Relaxed structures: Im-3m V(110) on Im-3m Cs(110)

17 cells of V(110) on 4 of Cs(110), with [5-51] along [1-1-1]; the film is strained by +0.3% and +0.3% in the plane and −0.4% along its normal. The learned potential PET-MAD placed the film on the substrate, for up to three pairs of terminations. DFT then relaxed up to 6 Å on each side of the interface, with the rest of the substrate held and the rest of the film rigid, and the same atoms of each slab alone.

The interface (Cs12V102), relaxed in r2SCAN+rVV10:
114
Lattice="10.6704 0 0 -3.5568 10.0602 0 0 0 35.84" pbc="T T F"
Cs -1.777 5.029 6.736
Cs 3.558 5.029 6.736
Cs -3.555 10.059 6.736
Cs 1.78 10.059 6.736
Cs 1.778 2.515 11.086
Cs 7.114 2.515 11.086
Cs 0 7.545 11.086
Cs 5.335 7.545 11.086
Cs -1.333 4.288 15.44
Cs 2.496 9.924 15.445
Cs 3.803 4.715 15.451
Cs -2.731 9.394 15.45
V 9.811 0.826 18.83
V 3.341 1.405 18.812
V 7.532 1.999 18.823
V 1.057 2.58 18.817
V 5.244 3.17 18.837
V 7.104 4.942 18.834
V 0.635 5.56 18.835
V -1.677 6.724 18.833
V 2.512 7.328 18.826
V 6.686 7.904 18.85
V 0.204 8.493 18.825
V 4.406 9.105 18.847
V 5.637 0.211 18.896
V -1.248 3.769 18.894
V 2.929 4.353 18.895
V 4.819 6.136 18.858
V -2.099 9.698 18.9
V 7.741 0.514 20.846
V 1.254 1.113 20.85
V 3.136 2.876 20.849
V 7.32 3.474 20.844
V 0.839 4.066 20.84
V 5.028 4.657 20.85
V 6.904 6.432 20.846
V 0.417 7.025 20.841
V 4.602 7.615 20.849
V 6.477 9.39 20.846
V -0.004 9.983 20.839
V 5.438 1.7 20.853
V 9.622 2.285 20.852
V -1.465 5.255 20.852
V 2.717 5.843 20.852
V -1.882 8.205 20.853
V 2.297 8.792 20.853
V 5.644 0.216 22.938
V 9.829 0.808 22.938
V 3.346 1.402 22.939
V 7.531 1.993 22.941
V 1.044 2.585 22.938
V 5.233 3.178 22.938
V -1.255 3.77 22.938
V 2.927 4.361 22.937
V 7.112 4.952 22.94
V 0.626 5.544 22.939
V 4.81 6.133 22.939
V -1.676 6.727 22.935
V 2.51 7.319 22.936
V 6.695 7.913 22.939
V 0.208 8.502 22.939
V 4.393 9.095 22.939
V -2.093 9.686 22.937
V 7.741 0.512 24.985
V 1.255 1.104 24.985
V 5.439 1.696 24.985
V 9.624 2.287 24.985
V 3.138 2.879 24.985
V 7.322 3.471 24.985
V 0.836 4.063 24.985
V 5.021 4.654 24.985
V -1.465 5.246 24.985
V 2.719 5.838 24.985
V 6.904 6.43 24.985
V 0.418 7.022 24.985
V 4.603 7.613 24.985
V -1.883 8.205 24.985
V 2.301 8.797 24.985
V 6.485 9.389 24.985
V -0.001 9.98 24.985
V 5.652 0.21 27.114
V 9.836 0.802 27.114
V 3.35 1.394 27.114
V 7.535 1.986 27.114
V 1.049 2.578 27.114
V 5.233 3.169 27.114
V -1.253 3.761 27.114
V 2.932 4.353 27.114
V 7.116 4.945 27.114
V 0.63 5.536 27.114
V 4.815 6.128 27.114
V -1.671 6.72 27.114
V 2.513 7.312 27.114
V 6.698 7.903 27.114
V 0.212 8.495 27.114
V 4.396 9.087 27.114
V -2.09 9.679 27.114
V 7.747 0.504 29.07
V 1.261 1.095 29.07
V 5.446 1.687 29.07
V 9.63 2.279 29.07
V 3.144 2.871 29.07
V 7.329 3.463 29.07
V 0.843 4.054 29.07
V 5.027 4.646 29.07
V -1.459 5.238 29.07
V 2.726 5.83 29.07
V 6.91 6.421 29.07
V 0.424 7.013 29.07
V 4.609 7.605 29.07
V -1.877 8.197 29.07
V 2.307 8.789 29.07
V 6.492 9.38 29.07
V 0.006 9.972 29.07

The strained slab of Im-3m V(110) alone (V102), relaxed in r2SCAN+rVV10:
102
Lattice="10.6704 0 0 -3.5568 10.0602 0 0 0 24" pbc="T T F"
V 5.643 0.221 6.939
V 9.828 0.813 6.939
V 3.342 1.404 6.939
V 7.526 1.996 6.939
V 1.04 2.588 6.939
V 5.225 3.18 6.939
V -1.261 3.771 6.939
V 2.923 4.363 6.939
V 7.108 4.955 6.939
V 0.622 5.547 6.939
V 4.806 6.138 6.939
V -1.68 6.73 6.939
V 2.505 7.322 6.939
V 6.689 7.914 6.939
V 0.203 8.505 6.939
V 4.388 9.097 6.939
V -2.098 9.689 6.939
V 7.735 0.518 8.899
V 1.249 1.11 8.899
V 5.434 1.701 8.899
V 9.618 2.293 8.899
V 3.132 2.885 8.899
V 7.317 3.477 8.899
V 0.831 4.069 8.899
V 5.015 4.66 8.899
V -1.471 5.252 8.899
V 2.714 5.844 8.899
V 6.898 6.436 8.899
V 0.412 7.027 8.899
V 4.597 7.619 8.899
V -1.889 8.211 8.899
V 2.295 8.803 8.899
V 6.48 9.394 8.899
V -0.006 9.986 8.899
V 5.642 0.223 10.995
V 9.827 0.815 10.995
V 3.341 1.407 10.995
V 7.525 1.998 10.995
V 1.04 2.59 10.995
V 5.224 3.182 10.995
V -1.262 3.774 10.995
V 2.923 4.365 10.995
V 7.107 4.957 10.995
V 0.621 5.549 10.995
V 4.805 6.141 10.995
V -1.68 6.733 10.995
V 2.504 7.324 10.995
V 6.689 7.916 10.995
V 0.203 8.508 10.995
V 4.387 9.1 10.995
V -2.099 9.691 10.995
V 7.735 0.518 13.036
V 1.249 1.11 13.036
V 5.433 1.702 13.036
V 9.618 2.294 13.036
V 3.132 2.886 13.036
V 7.316 3.477 13.036
V 0.83 4.069 13.036
V 5.015 4.661 13.036
V -1.471 5.253 13.036
V 2.713 5.845 13.036
V 6.898 6.436 13.036
V 0.412 7.028 13.036
V 4.596 7.62 13.036
V -1.89 8.212 13.036
V 2.295 8.803 13.036
V 6.479 9.395 13.036
V -0.007 9.987 13.036
V 5.646 0.217 15.165
V 9.83 0.809 15.165
V 3.344 1.4 15.165
V 7.529 1.992 15.165
V 1.043 2.584 15.165
V 5.227 3.176 15.165
V -1.259 3.768 15.165
V 2.926 4.359 15.165
V 7.11 4.951 15.165
V 0.624 5.543 15.165
V 4.809 6.135 15.165
V -1.677 6.726 15.165
V 2.507 7.318 15.165
V 6.692 7.91 15.165
V 0.206 8.502 15.165
V 4.39 9.094 15.165
V -2.096 9.685 15.165
V 7.741 0.51 17.121
V 1.255 1.102 17.121
V 5.44 1.694 17.121
V 9.624 2.285 17.121
V 3.138 2.877 17.121
V 7.323 3.469 17.121
V 0.837 4.061 17.121
V 5.021 4.653 17.121
V -1.465 5.244 17.121
V 2.72 5.836 17.121
V 6.904 6.428 17.121
V 0.418 7.02 17.121
V 4.603 7.612 17.121
V -1.883 8.203 17.121
V 2.301 8.795 17.121
V 6.486 9.387 17.121
V 0 9.979 17.121
